Relaxed structures: P63/mmc Ti2AlN(0001) on F-43m ZnS(110)

8 cells of Ti2AlN(0001) on 3 of ZnS(110), with [1-100] along [001]; the film is strained by +4.2% and −4.3% in the plane and +0.2% along its normal. The learned potential PET-MAD placed the film on the substrate, for up to three pairs of terminations. DFT then relaxed up to 6 Å on each side of the interface, with the rest of the substrate held and the rest of the film rigid, and the same atoms of each slab alone.

The interface (16 Al, 16 N, 30 S, 32 Ti and 30 Zn atoms), relaxed in r2SCAN+rVV10:
124
Lattice="0 5.3705 0 -11.3925 0 0 0 0 44.8" pbc="T T F"
S -7.597 4.121 7.053
S -3.799 4.121 7.053
S -0.002 4.121 7.053
Zn -9.497 3.067 7.618
Zn -5.699 3.067 7.618
Zn -1.902 3.067 7.618
Zn -11.391 5.366 8.993
Zn -7.593 5.366 8.993
Zn -3.796 5.366 8.993
S -9.493 1.343 9.095
S -5.695 1.343 9.095
S -1.898 1.343 9.095
Zn -9.493 2.696 11.001
Zn -5.695 2.696 11.001
Zn -1.898 2.696 11.001
S -11.391 4.047 10.951
S -7.594 4.047 10.951
S -3.796 4.047 10.951
Zn -7.595 0 12.871
Zn -3.797 0 12.871
Zn 0 0 12.871
S -9.494 1.343 12.871
S -5.696 1.343 12.871
S -1.899 1.343 12.871
Zn -9.494 2.685 14.77
Zn -5.696 2.685 14.77
Zn -1.899 2.685 14.77
S -7.595 4.028 14.77
S -3.797 4.028 14.77
S 0 4.028 14.77
Zn -7.595 0 16.669
Zn -3.797 0 16.669
Zn 0 0 16.669
S -9.494 1.343 16.669
S -5.696 1.343 16.669
S -1.899 1.343 16.669
Zn -9.494 2.685 18.568
Zn -5.696 2.685 18.568
Zn -1.899 2.685 18.568
S -7.595 4.028 18.568
S -3.797 4.028 18.568
S 0 4.028 18.568
Zn -7.596 0.035 20.424
Zn -3.8 0.035 20.43
Zn -0.002 0.034 20.431
S -9.496 1.343 20.475
S -5.698 1.346 20.477
S -1.901 1.371 20.526
S -7.6 3.953 22.214
S -11.339 4.038 22.28
S -3.859 4.043 22.282
Zn -9.495 2.616 22.426
Zn -5.704 2.621 22.429
Zn -1.904 2.795 22.386
Zn -7.605 4.567 24.366
Zn -11.36 4.878 24.405
Zn -3.833 4.898 24.403
S -9.323 1.706 24.616
S -5.902 1.712 24.618
S -1.914 2.401 24.703
Ti -1.922 0.708 26.434
Ti -7.617 0.787 26.358
Ti -9.082 3.396 26.436
Ti -6.153 3.396 26.44
Ti -10.48 0.695 26.495
Ti -4.755 0.69 26.495
Ti -3.31 3.418 26.501
Ti -0.535 3.423 26.504
N -10.473 2.491 27.607
N -7.618 2.516 27.558
N -4.763 2.488 27.609
N -9.038 5.198 27.572
N -6.197 5.197 27.574
N -1.922 2.475 27.672
N -3.337 5.173 27.669
N -0.507 5.176 27.67
Ti -7.619 4.285 28.733
Ti -9.024 1.586 28.76
Ti -6.212 1.586 28.761
Ti -3.354 1.587 28.794
Ti -0.489 1.588 28.794
Ti -10.449 4.269 28.78
Ti -4.786 4.269 28.781
Ti -1.922 4.275 28.815
Al -10.466 0.634 31.015
Al -7.618 0.634 31.015
Al -4.77 0.634 31.015
Al -1.922 0.634 31.015
Al -9.042 3.319 31.015
Al -6.194 3.319 31.015
Al -3.346 3.319 31.015
Al -0.498 3.319 31.015
Ti -9.042 1.557 33.225
Ti -6.194 1.557 33.225
Ti -3.346 1.557 33.225
Ti -0.498 1.557 33.225
Ti -10.466 4.242 33.225
Ti -7.618 4.242 33.225
Ti -4.77 4.242 33.225
Ti -1.922 4.242 33.225
N -10.467 2.465 34.39
N -7.619 2.465 34.39
N -4.771 2.465 34.39
N -1.922 2.465 34.39
N -9.043 5.15 34.39
N -6.195 5.15 34.39
N -3.347 5.15 34.39
N -0.498 5.15 34.39
Ti -10.466 0.683 35.555
Ti -7.618 0.683 35.555
Ti -4.769 0.683 35.555
Ti -1.921 0.683 35.555
Ti -9.042 3.368 35.555
Ti -6.194 3.368 35.555
Ti -3.345 3.368 35.555
Ti -0.497 3.368 35.555
Al -9.041 1.631 37.784
Al -6.193 1.631 37.784
Al -3.345 1.631 37.784
Al -0.496 1.631 37.784
Al -10.465 4.316 37.784
Al -7.617 4.316 37.784
Al -4.769 4.316 37.784
Al -1.921 4.316 37.784

The strained slab of P63/mmc Ti2AlN(0001) alone (16 Al, 16 N and 32 Ti atoms), relaxed in r2SCAN+rVV10:
64
Lattice="0 5.3705 0 -11.3925 0 0 0 0 25.6" pbc="T T F"
Ti -10.472 0.727 7.146
Ti -7.624 0.727 7.146
Ti -4.776 0.727 7.146
Ti -1.927 0.727 7.146
Ti -9.048 3.413 7.146
Ti -6.2 3.413 7.146
Ti -3.352 3.413 7.146
Ti -0.503 3.412 7.146
N -10.472 2.518 8.277
N -7.624 2.518 8.277
N -4.776 2.518 8.277
N -1.927 2.518 8.277
N -9.048 5.203 8.277
N -6.2 5.203 8.277
N -3.352 5.203 8.277
N -0.503 5.203 8.277
Ti -9.048 1.626 9.441
Ti -6.2 1.626 9.441
Ti -3.351 1.626 9.441
Ti -0.503 1.626 9.441
Ti -10.472 4.311 9.441
Ti -7.624 4.311 9.441
Ti -4.776 4.311 9.441
Ti -1.927 4.311 9.441
Al -10.472 0.674 11.682
Al -7.623 0.674 11.682
Al -4.775 0.674 11.682
Al -1.927 0.674 11.682
Al -9.048 3.36 11.682
Al -6.199 3.36 11.682
Al -3.351 3.36 11.682
Al -0.503 3.36 11.682
Ti -9.047 1.598 13.891
Ti -6.199 1.598 13.891
Ti -3.351 1.598 13.891
Ti -0.503 1.598 13.891
Ti -10.472 4.283 13.891
Ti -7.623 4.283 13.891
Ti -4.775 4.283 13.891
Ti -1.927 4.283 13.891
N -10.472 2.505 15.056
N -7.624 2.505 15.056
N -4.776 2.505 15.056
N -1.928 2.505 15.056
N -9.048 5.191 15.056
N -6.2 5.191 15.056
N -3.352 5.191 15.056
N -0.504 5.191 15.056
Ti -10.471 0.723 16.222
Ti -7.623 0.723 16.222
Ti -4.775 0.723 16.222
Ti -1.927 0.723 16.222
Ti -9.047 3.409 16.222
Ti -6.199 3.409 16.222
Ti -3.351 3.409 16.222
Ti -0.503 3.409 16.222
Al -9.046 1.672 18.451
Al -6.198 1.672 18.451
Al -3.35 1.672 18.451
Al -0.502 1.672 18.451
Al -10.47 4.357 18.451
Al -7.622 4.357 18.451
Al -4.774 4.357 18.451
Al -1.926 4.357 18.451
